Relaxed structures: P3121 GeO2(10-10) on Pnma NdBO3(100)

3 cells of GeO2(10-10) on 2 of NdBO3(100), with [1-210] along [010]; the film is strained by +2.3% and −4.7% in the plane and +1.9% along its normal. The learned potential PET-MAD placed the film on the substrate, for up to three pairs of terminations. DFT then relaxed up to 6 Å on each side of the interface, with the rest of the substrate held and the rest of the film rigid, and the same atoms of each slab alone.

The interface (28 B, 45 Ge, 28 Nd and 174 O atoms), relaxed in r2SCAN+rVV10:
275
Lattice="5.0397 0 0 0 16.1515 0 0 0 56" pbc="T T F"
B 1.259 1.996 6.533
B 1.259 10.072 6.533
O 1.264 0.639 6.571
O 0.088 2.725 6.649
O 1.264 8.715 6.571
O 0.088 10.801 6.649
O 2.429 2.726 6.663
O 2.429 10.802 6.663
Nd 3.776 0.86 7.406
Nd 3.776 8.936 7.406
Nd 1.258 4.638 7.551
Nd 1.258 12.713 7.551
O 2.596 6.688 8.346
O 4.965 6.689 8.348
O 2.596 14.764 8.346
O 4.965 14.764 8.348
O 3.781 4.637 8.4
B 3.781 6.014 8.412
O 3.781 12.713 8.4
B 3.781 14.09 8.412
O 0.075 1.45 9.444
B 1.26 2.129 9.419
O 0.075 9.526 9.444
B 1.26 10.204 9.419
O 2.444 1.448 9.451
O 2.444 9.524 9.451
O 1.261 3.502 9.562
O 1.261 11.578 9.562
Nd 1.26 7.421 10.308
Nd 1.26 15.497 10.308
Nd 3.78 3.367 10.478
Nd 3.78 11.443 10.478
O 2.601 5.483 11.349
O 4.958 5.48 11.349
O 3.781 7.54 11.255
O 2.601 13.558 11.349
O 4.958 13.556 11.349
O 3.781 15.616 11.255
B 3.78 6.183 11.363
B 3.78 14.259 11.363
B 1.26 1.918 12.406
O 0.076 2.615 12.431
O 2.443 2.615 12.431
B 1.26 9.994 12.406
O 0.076 10.69 12.431
O 2.443 10.69 12.431
O 1.26 0.554 12.503
O 1.26 8.63 12.503
Nd 1.26 4.724 13.305
Nd 1.26 12.8 13.305
Nd 3.78 0.686 13.395
Nd 3.78 8.762 13.395
O 3.78 4.592 14.197
O 3.78 12.668 14.197
B 3.78 5.956 14.294
O 2.596 6.653 14.27
O 4.963 6.653 14.27
B 3.78 14.031 14.294
O 2.596 14.728 14.27
O 4.963 14.728 14.27
O 0.076 1.423 15.278
O 2.443 1.423 15.278
B 1.26 2.12 15.254
O 0.076 9.499 15.278
O 2.443 9.499 15.278
B 1.26 10.196 15.254
O 1.26 3.484 15.351
O 1.26 11.559 15.351
Nd 3.78 3.352 16.242
Nd 1.26 7.389 16.153
Nd 3.78 11.427 16.242
Nd 1.26 15.465 16.153
O 3.78 7.522 17.045
O 3.78 15.597 17.045
O 2.596 5.461 17.117
O 4.963 5.461 17.117
B 3.78 6.158 17.141
O 2.596 13.537 17.117
O 4.963 13.537 17.117
B 3.78 14.234 17.141
B 1.26 1.918 18.102
O 0.076 2.615 18.126
O 2.443 2.615 18.126
B 1.26 9.994 18.102
O 0.076 10.69 18.126
O 2.443 10.69 18.126
O 1.26 0.554 18.198
O 1.26 8.63 18.198
Nd 1.26 4.724 19.001
Nd 1.26 12.8 19.001
Nd 3.78 0.686 19.09
Nd 3.78 8.762 19.09
O 3.78 4.592 19.892
O 3.78 12.668 19.892
B 3.78 5.956 19.989
O 2.596 6.653 19.965
O 4.963 6.653 19.965
B 3.78 14.031 19.989
O 2.596 14.728 19.965
O 4.963 14.728 19.965
O 0.072 1.415 20.996
O 2.436 1.461 20.992
B 1.239 2.135 20.972
O 0.104 9.478 20.966
O 2.474 9.526 21.016
B 1.273 10.185 20.97
O 1.214 3.494 21.072
O 1.242 11.553 21.07
Nd 1.259 7.293 21.838
Nd 3.826 11.43 21.898
Nd 1.266 15.52 21.854
Nd 3.745 3.411 21.979
O 2.564 5.413 22.649
O 3.854 7.465 22.693
O 2.668 13.47 22.653
O 3.693 15.631 22.75
O 5.014 13.66 22.939
B 3.772 14.272 22.855
O 4.935 5.389 23.009
B 3.7 6.11 23.213
B 1.402 9.987 23.816
O 0.189 10.636 23.795
O 1.177 0.598 23.949
O 1.44 8.632 23.881
O 2.549 10.734 23.921
B 1.095 1.966 23.95
O 4.939 2.612 24.028
O 2.28 2.693 23.971
Nd 3.994 8.659 24.571
Nd 1.379 12.736 24.587
Nd 1.326 4.862 24.692
O 3.266 6.191 24.714
Nd 3.466 0.729 24.876
O 2.72 14.591 25.108
O 4.239 12.794 25.592
O 0.195 6.994 25.674
B 3.806 14.048 25.703
B 4.113 6.218 25.937
O 4.545 4.804 26.283
O 4.56 15.009 26.505
O 2.259 1.105 26.82
O 3.135 6.625 26.996
O 3.892 9.352 27.214
O 1.242 11.434 27.398
O 2.414 3.818 27.662
Ge 4.147 4.079 27.813
O 2.368 14.104 27.828
O 5.006 2.551 27.895
Ge 1.706 2.214 27.979
Ge 2.941 7.992 27.997
O 1.322 8.639 28.036
Ge 0.307 10.026 27.99
Ge 4.006 14.703 28.143
Ge 1.445 12.818 28.546
O 4.892 13.398 28.929
O 4.246 16.131 29.077
O 4.592 5.036 29.214
O 4.763 10.595 29.51
O 3.195 7.484 29.648
O 2.147 1.884 29.677
O 2.345 12.433 29.974
Ge 3.171 0.622 30.295
Ge 3.57 5.898 30.327
Ge 3.446 11.175 30.471
O 2.225 4.844 30.739
O 2.179 15.393 30.732
O 2.328 9.882 30.774
O 4.186 1.106 31.627
O 4.387 6.382 31.793
O 4.339 11.768 31.822
O 5.008 3.719 32.048
O 4.964 9.134 32.071
O 4.953 14.525 32.081
Ge 1.621 4.236 32.261
Ge 1.582 9.579 32.312
Ge 1.58 14.969 32.3
Ge 4.108 2.413 32.792
Ge 4.108 7.797 32.792
Ge 4.108 13.18 32.792
O 2.446 2.868 33.019
O 2.446 8.252 33.019
O 2.446 13.636 33.019
O 1.79 0.165 33.387
O 1.79 5.549 33.387
O 1.79 10.933 33.387
O 4.746 1.955 34.343
O 4.746 7.339 34.343
O 4.746 12.723 34.343
Ge 0.763 0.616 34.715
Ge 0.763 6 34.715
Ge 0.763 11.384 34.715
O 4.751 4.656 35.087
O 4.751 10.04 35.087
O 4.751 15.424 35.087
O 1.788 1.071 36.043
O 1.788 6.454 36.043
O 1.788 11.838 36.043
O 2.446 3.749 36.414
O 2.446 9.133 36.414
O 2.446 14.517 36.414
Ge 4.109 4.205 36.639
Ge 4.109 9.589 36.639
Ge 4.109 14.973 36.639
Ge 1.588 2.413 37.142
Ge 1.588 7.797 37.142
Ge 1.588 13.18 37.142
O 4.966 2.868 37.369
O 4.966 8.252 37.369
O 4.966 13.636 37.369
O 4.31 0.165 37.737
O 4.31 5.549 37.737
O 4.31 10.933 37.737
O 2.226 1.955 38.693
O 2.226 7.339 38.693
O 2.226 12.723 38.693
Ge 3.283 0.616 39.065
Ge 3.283 6 39.065
Ge 3.283 11.384 39.065
O 2.231 4.656 39.438
O 2.231 10.04 39.438
O 2.231 15.424 39.438
O 4.308 1.071 40.394
O 4.308 6.454 40.394
O 4.308 11.838 40.394
O 4.966 3.749 40.765
O 4.966 9.133 40.765
O 4.966 14.517 40.765
Ge 1.589 4.205 40.989
Ge 1.589 9.589 40.989
Ge 1.589 14.973 40.989
Ge 4.108 2.413 41.492
Ge 4.108 7.797 41.492
Ge 4.108 13.18 41.492
O 2.446 2.868 41.719
O 2.446 8.252 41.719
O 2.446 13.636 41.719
O 1.79 0.165 42.087
O 1.79 5.549 42.087
O 1.79 10.933 42.087
O 4.732 1.942 43.047
O 4.732 7.326 43.047
O 4.732 12.71 43.047
Ge 0.772 0.625 43.415
Ge 0.772 6.009 43.415
Ge 0.772 11.393 43.415
O 4.84 4.616 43.833
O 4.84 10 43.833
O 4.84 15.383 43.833
O 1.813 1.094 44.725
O 1.813 6.478 44.725
O 1.813 11.862 44.725
O 2.552 3.764 45.309
O 2.552 9.148 45.309
O 2.552 14.532 45.309
Ge 4.226 4.222 45.408
Ge 4.226 9.606 45.408
Ge 4.226 14.99 45.408
Ge 1.681 2.373 45.896
Ge 1.681 7.757 45.896
Ge 1.681 13.141 45.896
O 0.057 2.928 46.184
O 0.057 8.312 46.184
O 0.057 13.696 46.184
O 4.323 0.294 46.377
O 4.323 5.678 46.377
O 4.323 11.061 46.377
O 2.251 1.831 47.456
O 2.251 7.215 47.456
O 2.251 12.598 47.456
Ge 3.424 0.612 47.853
Ge 3.424 5.996 47.853
Ge 3.424 11.38 47.853
O 3.648 5.221 49.253
O 3.648 10.605 49.253
O 3.648 15.989 49.253

The strained slab of P3121 GeO2(10-10) alone (45 Ge and 90 O atoms), relaxed in r2SCAN+rVV10:
135
Lattice="5.0397 0 0 0 16.1515 0 0 0 35.84" pbc="T T F"
O 3.896 6.005 6.954
O 4.163 8.874 7.064
O 1.541 10.862 7.228
O 2.675 13.695 7.293
O 0.065 2.939 7.525
O 1.597 8.051 7.608
O 2.456 3.922 7.71
Ge 3.283 7.482 7.721
Ge 4.119 4.387 7.774
Ge 0.587 9.466 7.819
Ge 1.689 12.417 8.007
O 2.452 1.025 8.156
Ge 1.588 2.554 8.405
O 0.155 13.026 8.445
Ge 3.82 14.079 8.6
O 4.217 15.601 9.182
O 4.955 10.25 9.266
O 4.722 4.82 9.352
O 2.843 12.415 9.434
O 3.401 7.309 9.455
Ge 2.901 0.724 9.932
O 1.782 2.271 10.152
Ge 3.7 10.973 10.212
Ge 3.647 5.781 10.308
O 2.339 9.944 10.543
O 2.013 15.406 10.469
O 2.163 4.944 10.598
O 4.054 1.141 11.271
O 4.457 11.761 11.538
O 4.487 6.322 11.703
O 4.957 9.101 11.839
O 4.943 3.745 11.94
O 4.927 14.473 11.884
Ge 1.592 4.151 12.055
Ge 1.587 9.544 12.088
Ge 1.557 14.947 12.066
Ge 4.091 2.363 12.578
Ge 4.091 7.747 12.578
Ge 4.091 13.131 12.578
O 2.429 2.819 12.805
O 2.429 8.203 12.805
O 2.429 13.586 12.805
O 1.774 0.116 13.173
O 1.774 5.499 13.173
O 1.774 10.883 13.173
O 4.729 1.906 14.129
O 4.729 7.29 14.129
O 4.729 12.673 14.129
Ge 0.747 0.567 14.501
Ge 0.747 5.95 14.501
Ge 0.747 11.334 14.501
O 4.734 4.606 14.874
O 4.734 9.99 14.874
O 4.734 15.374 14.874
O 1.772 1.021 15.83
O 1.772 6.405 15.83
O 1.772 11.789 15.83
O 2.43 3.7 16.201
O 2.43 9.084 16.201
O 2.43 14.467 16.201
Ge 4.093 4.155 16.426
Ge 4.093 9.539 16.426
Ge 4.093 14.923 16.426
Ge 1.572 2.363 16.928
Ge 1.572 7.747 16.928
Ge 1.572 13.131 16.928
O 4.949 2.819 17.155
O 4.949 8.203 17.155
O 4.949 13.586 17.155
O 4.294 0.116 17.523
O 4.294 5.499 17.523
O 4.294 10.883 17.523
O 2.209 1.906 18.479
O 2.209 7.29 18.479
O 2.209 12.673 18.479
Ge 3.267 0.567 18.851
Ge 3.267 5.95 18.851
Ge 3.267 11.334 18.851
O 2.215 4.606 19.224
O 2.215 9.99 19.224
O 2.215 15.374 19.224
O 4.291 1.021 20.18
O 4.291 6.405 20.18
O 4.291 11.789 20.18
O 4.95 3.7 20.551
O 4.95 9.084 20.551
O 4.95 14.467 20.551
Ge 1.573 4.155 20.776
Ge 1.573 9.539 20.776
Ge 1.573 14.923 20.776
Ge 4.091 2.363 21.279
Ge 4.091 7.747 21.279
Ge 4.091 13.131 21.279
O 2.429 2.819 21.505
O 2.429 8.203 21.505
O 2.429 13.586 21.505
O 1.774 0.116 21.873
O 1.774 5.499 21.873
O 1.774 10.883 21.873
O 4.716 1.893 22.833
O 4.716 7.277 22.833
O 4.716 12.66 22.833
Ge 0.756 0.576 23.201
Ge 0.756 5.96 23.201
Ge 0.756 11.343 23.201
O 4.824 4.566 23.619
O 4.824 9.95 23.619
O 4.824 15.334 23.619
O 1.796 1.045 24.511
O 1.796 6.428 24.511
O 1.796 11.812 24.511
O 2.535 3.715 25.095
O 2.535 9.099 25.095
O 2.535 14.483 25.095
Ge 4.209 4.173 25.195
Ge 4.209 9.556 25.195
Ge 4.209 14.94 25.195
Ge 1.664 2.323 25.682
Ge 1.664 7.707 25.682
Ge 1.664 13.091 25.682
O 0.041 2.878 25.97
O 0.041 8.262 25.97
O 0.041 13.646 25.97
O 4.307 0.244 26.163
O 4.307 5.628 26.163
O 4.307 11.012 26.163
O 2.234 1.781 27.242
O 2.234 7.165 27.242
O 2.234 12.549 27.242
Ge 3.408 0.563 27.639
Ge 3.408 5.947 27.639
Ge 3.408 11.33 27.639
O 3.632 5.171 29.04
O 3.632 10.555 29.04
O 3.632 15.939 29.04

The interface (28 B, 45 Ge, 28 Nd and 174 O atoms), relaxed in r2SCAN+rVV10:
275
Lattice="5.0397 0 0 0 16.1515 0 0 0 56" pbc="T T F"
O 1.264 0.639 7.448
B 1.259 1.996 7.41
O 1.264 8.715 7.448
B 1.259 10.072 7.41
O 0.088 2.725 7.526
O 2.429 2.726 7.539
O 0.088 10.801 7.526
O 2.429 10.802 7.539
Nd 3.776 0.86 8.283
Nd 3.776 8.936 8.283
Nd 1.258 4.638 8.427
Nd 1.258 12.713 8.427
O 2.596 6.688 9.223
O 4.965 6.689 9.224
O 2.596 14.764 9.223
O 4.965 14.764 9.224
O 3.781 4.637 9.277
B 3.781 6.014 9.289
O 3.781 12.713 9.277
B 3.781 14.09 9.289
O 0.075 1.45 10.321
O 2.444 1.448 10.328
B 1.26 2.129 10.296
O 0.075 9.526 10.321
O 2.444 9.524 10.328
B 1.26 10.204 10.296
O 1.261 3.502 10.439
O 1.261 11.578 10.439
Nd 1.26 7.421 11.185
Nd 1.26 15.497 11.185
Nd 3.78 3.367 11.355
Nd 3.78 11.443 11.355
O 3.781 7.54 12.132
O 3.781 15.616 12.132
O 2.601 5.483 12.226
O 4.958 5.48 12.226
B 3.78 6.183 12.24
O 2.601 13.558 12.226
O 4.958 13.556 12.226
B 3.78 14.259 12.24
B 1.26 1.918 13.283
O 0.076 2.615 13.308
O 2.443 2.615 13.308
B 1.26 9.994 13.283
O 0.076 10.69 13.308
O 2.443 10.69 13.308
O 1.26 0.554 13.38
O 1.26 8.63 13.38
Nd 1.26 4.724 14.182
Nd 1.26 12.8 14.182
Nd 3.78 0.686 14.272
Nd 3.78 8.762 14.272
O 3.78 4.592 15.074
O 2.596 6.653 15.146
O 4.963 6.653 15.146
O 3.78 12.668 15.074
O 2.596 14.728 15.146
O 4.963 14.728 15.146
B 3.78 5.956 15.171
B 3.78 14.031 15.171
B 1.26 2.12 16.131
B 1.26 10.196 16.131
O 0.076 1.423 16.155
O 2.443 1.423 16.155
O 1.26 3.484 16.227
O 0.076 9.499 16.155
O 2.443 9.499 16.155
O 1.26 11.559 16.227
Nd 1.26 7.389 17.03
Nd 1.26 15.465 17.03
Nd 3.78 3.352 17.119
Nd 3.78 11.427 17.119
O 3.78 7.522 17.922
O 3.78 15.597 17.922
O 2.596 5.461 17.994
O 4.963 5.461 17.994
B 3.78 6.158 18.018
O 2.596 13.537 17.994
O 4.963 13.537 17.994
B 3.78 14.234 18.018
B 1.26 1.918 18.979
O 0.076 2.615 19.003
O 2.443 2.615 19.003
B 1.26 9.994 18.979
O 0.076 10.69 19.003
O 2.443 10.69 19.003
O 1.26 0.554 19.075
O 1.26 8.63 19.075
Nd 1.26 4.724 19.878
Nd 1.26 12.8 19.878
Nd 3.78 0.686 19.967
Nd 3.78 8.762 19.967
O 3.78 4.592 20.769
O 2.596 6.653 20.841
O 4.963 6.653 20.841
O 3.78 12.668 20.769
O 2.596 14.728 20.841
O 4.963 14.728 20.841
B 3.78 5.956 20.866
B 3.78 14.031 20.866
O 2.441 1.418 21.832
B 1.27 2.123 21.832
B 1.252 10.194 21.844
O 0.076 1.443 21.88
O 1.278 3.487 21.919
O 0.061 9.511 21.876
O 2.42 9.473 21.852
O 1.279 11.549 21.955
Nd 1.253 7.431 22.749
Nd 1.248 15.451 22.73
Nd 3.803 3.369 22.774
Nd 3.749 11.376 22.861
O 3.774 15.559 23.533
O 4.938 5.483 23.578
O 4.898 13.447 23.575
O 2.591 5.535 23.745
B 3.783 6.219 23.74
O 3.789 7.584 23.71
B 3.751 14.198 23.683
O 2.535 13.552 23.758
O 2.476 2.679 24.579
O 1.301 0.623 24.741
B 1.311 1.986 24.671
O 0.117 2.675 24.782
B 1.249 9.889 24.806
O 0.062 10.594 24.803
O 2.43 10.58 24.768
O 1.242 8.537 24.969
Nd 3.858 0.724 25.549
Nd 1.193 4.813 25.497
Nd 1.154 12.654 25.51
Nd 3.772 8.59 25.916
O 4.887 14.709 26.035
O 4.817 6.462 26.166
O 3.578 12.707 26.347
B 3.78 14.019 26.38
B 3.69 5.867 26.601
O 2.541 6.55 26.645
O 2.642 14.899 26.625
O 3.718 4.443 26.678
O 2.847 1.867 27.275
Ge 2.898 3.436 27.895
O 1.323 4.313 28.026
O 0.883 10.617 28.042
O 0.842 13.25 27.956
Ge 1.796 14.726 28.137
O 0.867 0.023 28.328
O 4.952 8.085 28.314
O 2.743 8.783 28.519
Ge 1.115 9.097 28.992
O 4.273 5.801 29.146
Ge 0.398 11.936 29.052
O 3.01 14.335 29.341
Ge 0.9 5.365 29.433
Ge 3.57 7.422 29.443
O 3.776 11.682 29.467
O 3.396 3.439 29.566
O 3.683 0.706 29.819
O 1.893 6.74 29.803
Ge 0.322 0.364 29.951
Ge 2.882 12.897 30.349
O 1.254 12.333 30.54
Ge 2.908 2.085 30.555
O 1.224 1.649 30.707
O 0.952 9.663 30.656
O 0.63 14.975 30.731
O 0.939 4.29 30.828
O 3.957 7.893 31.126
Ge 4.898 9.127 31.933
O 3.608 13.202 31.892
O 3.681 2.526 32.033
Ge 4.848 3.862 32.075
Ge 4.749 14.5 32.129
O 3.866 5.255 32.426
O 3.82 10.43 32.434
O 3.791 15.918 32.427
O 0.828 3.326 33.372
O 0.828 8.709 33.372
O 0.828 14.093 33.372
O 1.486 0.647 33.743
O 1.486 6.03 33.743
O 1.486 11.414 33.743
Ge 3.149 0.191 33.968
Ge 3.149 5.575 33.968
Ge 3.149 10.959 33.968
Ge 0.628 1.983 34.471
Ge 0.628 7.367 34.471
Ge 0.628 12.751 34.471
O 4.006 1.528 34.698
O 4.006 6.912 34.698
O 4.006 12.295 34.698
O 3.351 4.231 35.066
O 3.351 9.615 35.066
O 3.351 14.999 35.066
O 1.266 2.441 36.022
O 1.266 7.825 36.022
O 1.266 13.208 36.022
Ge 2.323 3.78 36.394
Ge 2.323 9.164 36.394
Ge 2.323 14.547 36.394
O 1.271 5.124 36.766
O 1.271 10.508 36.766
O 1.271 15.891 36.766
O 3.348 3.326 37.722
O 3.348 8.709 37.722
O 3.348 14.093 37.722
O 4.006 0.647 38.093
O 4.006 6.03 38.093
O 4.006 11.414 38.093
Ge 0.629 0.191 38.318
Ge 0.629 5.575 38.318
Ge 0.629 10.959 38.318
Ge 3.148 1.983 38.821
Ge 3.148 7.367 38.821
Ge 3.148 12.751 38.821
O 1.486 1.528 39.048
O 1.486 6.912 39.048
O 1.486 12.295 39.048
O 0.831 4.231 39.416
O 0.831 9.615 39.416
O 0.831 14.999 39.416
O 3.786 2.441 40.372
O 3.786 7.825 40.372
O 3.786 13.208 40.372
Ge 4.843 3.78 40.744
Ge 4.843 9.164 40.744
Ge 4.843 14.547 40.744
O 3.791 5.124 41.116
O 3.791 10.508 41.116
O 3.791 15.891 41.116
O 0.828 3.326 42.072
O 0.828 8.709 42.072
O 0.828 14.093 42.072
O 1.486 0.647 42.443
O 1.486 6.03 42.443
O 1.486 11.414 42.443
Ge 3.149 0.191 42.668
Ge 3.149 5.575 42.668
Ge 3.149 10.959 42.668
Ge 0.629 2.004 43.172
Ge 0.629 7.388 43.172
Ge 0.629 12.772 43.172
O 4.02 1.497 43.427
O 4.02 6.881 43.427
O 4.02 12.265 43.427
O 3.392 4.162 43.689
O 3.392 9.546 43.689
O 3.392 14.93 43.689
O 1.169 2.609 44.708
O 1.169 7.993 44.708
O 1.169 13.377 44.708
Ge 2.552 3.598 45.108
Ge 2.552 8.982 45.108
Ge 2.552 14.366 45.108
O 2.156 5.128 45.947
O 2.156 10.512 45.947
O 2.156 15.896 45.947
O 3.466 2.605 46.188
O 3.466 7.989 46.188
O 3.466 13.372 46.188
O 4.775 0.372 46.817
O 4.775 5.756 46.817
O 4.775 11.139 46.817
Ge 3.208 1.035 46.877
Ge 3.208 6.419 46.877
Ge 3.208 11.803 46.877
Ge 1.038 4.905 47.617
Ge 1.038 10.289 47.617
Ge 1.038 15.672 47.617
O 0.939 3.326 48.04
O 0.939 8.71 48.04
O 0.939 14.094 48.04
O 2.182 0.749 48.251
O 2.182 6.133 48.251
O 2.182 11.517 48.251

The strained slab of P3121 GeO2(10-10) alone (45 Ge and 90 O atoms), relaxed in r2SCAN+rVV10:
135
Lattice="5.0397 0 0 0 16.1515 0 0 0 35.84" pbc="T T F"
O 0.489 2.39 8.83
O 1.102 5.11 8.818
O 1.086 10.473 8.815
O 1.112 15.848 8.793
O 0.409 7.761 8.88
O 0.434 13.142 8.868
Ge 1.289 3.65 9.719
Ge 1.246 9.018 9.731
Ge 1.257 14.403 9.729
Ge 0.405 0.93 9.78
Ge 0.358 6.3 9.835
Ge 0.365 11.684 9.824
O 2.935 3.219 10.064
O 2.89 8.578 10.075
O 2.902 13.971 10.082
O 3.812 0.587 10.24
O 3.767 5.945 10.297
O 3.772 11.335 10.283
Ge 2.965 1.811 11.136
Ge 2.921 7.19 11.169
Ge 2.929 12.574 11.165
O 1.311 1.28 11.277
O 0.546 4.052 11.269
O 1.265 6.665 11.329
O 0.527 9.446 11.283
O 1.273 12.048 11.318
O 0.53 14.828 11.277
O 3.663 2.342 12.629
O 3.636 7.731 12.65
O 3.644 13.111 12.648
Ge 4.755 3.717 12.745
Ge 4.741 9.097 12.755
Ge 4.745 14.481 12.751
O 3.758 5.103 13.099
O 3.752 10.489 13.099
O 3.754 15.873 13.098
O 0.817 3.357 14.053
O 0.817 8.741 14.053
O 0.817 14.125 14.053
O 1.476 0.678 14.424
O 1.476 6.062 14.424
O 1.476 11.446 14.424
Ge 3.139 0.223 14.649
Ge 3.139 5.606 14.649
Ge 3.139 10.99 14.649
Ge 0.617 2.015 15.152
Ge 0.617 7.399 15.152
Ge 0.617 12.783 15.152
O 3.995 1.559 15.378
O 3.995 6.943 15.378
O 3.995 12.327 15.378
O 3.34 4.263 15.746
O 3.34 9.646 15.746
O 3.34 15.03 15.746
O 1.255 2.472 16.703
O 1.255 7.856 16.703
O 1.255 13.24 16.703
Ge 2.313 3.812 17.075
Ge 2.313 9.195 17.075
Ge 2.313 14.579 17.075
O 1.26 5.155 17.447
O 1.26 10.539 17.447
O 1.26 15.923 17.447
O 3.337 3.357 18.403
O 3.337 8.741 18.403
O 3.337 14.125 18.403
O 3.995 0.678 18.774
O 3.995 6.062 18.774
O 3.995 11.446 18.774
Ge 0.619 0.223 18.999
Ge 0.619 5.606 18.999
Ge 0.619 10.99 18.999
Ge 3.137 2.015 19.502
Ge 3.137 7.399 19.502
Ge 3.137 12.783 19.502
O 1.475 1.559 19.728
O 1.475 6.943 19.728
O 1.475 12.327 19.728
O 0.82 4.263 20.096
O 0.82 9.646 20.096
O 0.82 15.03 20.096
O 3.775 2.472 21.053
O 3.775 7.856 21.053
O 3.775 13.24 21.053
Ge 4.832 3.812 21.425
Ge 4.832 9.195 21.425
Ge 4.832 14.579 21.425
O 3.78 5.155 21.797
O 3.78 10.539 21.797
O 3.78 15.923 21.797
O 0.817 3.357 22.753
O 0.817 8.741 22.753
O 0.817 14.125 22.753
O 1.476 0.678 23.124
O 1.476 6.062 23.124
O 1.476 11.446 23.124
Ge 3.139 0.223 23.349
Ge 3.139 5.606 23.349
Ge 3.139 10.99 23.349
Ge 0.618 2.036 23.852
Ge 0.618 7.42 23.852
Ge 0.618 12.804 23.852
O 4.009 1.529 24.107
O 4.009 6.913 24.107
O 4.009 12.297 24.107
O 3.381 4.194 24.37
O 3.381 9.578 24.37
O 3.381 14.962 24.37
O 1.159 2.641 25.388
O 1.159 8.024 25.388
O 1.159 13.408 25.388
Ge 2.541 3.629 25.788
Ge 2.541 9.013 25.788
Ge 2.541 14.397 25.788
O 2.145 5.16 26.628
O 2.145 10.543 26.628
O 2.145 15.927 26.628
O 3.455 2.636 26.869
O 3.455 8.02 26.869
O 3.455 13.404 26.869
O 4.764 0.403 27.498
O 4.764 5.787 27.498
O 4.764 11.171 27.498
Ge 3.197 1.067 27.558
Ge 3.197 6.451 27.558
Ge 3.197 11.834 27.558
Ge 1.028 4.936 28.298
Ge 1.028 10.32 28.298
Ge 1.028 15.704 28.298
O 0.928 3.358 28.72
O 0.928 8.741 28.72
O 0.928 14.125 28.72
O 2.171 0.781 28.931
O 2.171 6.165 28.931
O 2.171 11.549 28.931
